Relaxed crystal structures

La2MgZrO6 (P21/c), relaxed in r2SCAN+U:
{"group": "P2_1/c", "cell": {"a": 5.671, "b": 5.784, "c": 9.856, "beta": 124.85}, "sites": [["Mg", "2a", 0, 0, 0], ["La", "4e", 0.2377, 0.0435, 0.7488], ["Zr", "2d", 0.5, 0, 0.5], ["O", "4e", 0.1548, 0.2035, 0.4498], ["O", "4e", 0.2432, 0.7061, 0.4471], ["O", "4e", 0.348, 0.0315, 0.2507]]}
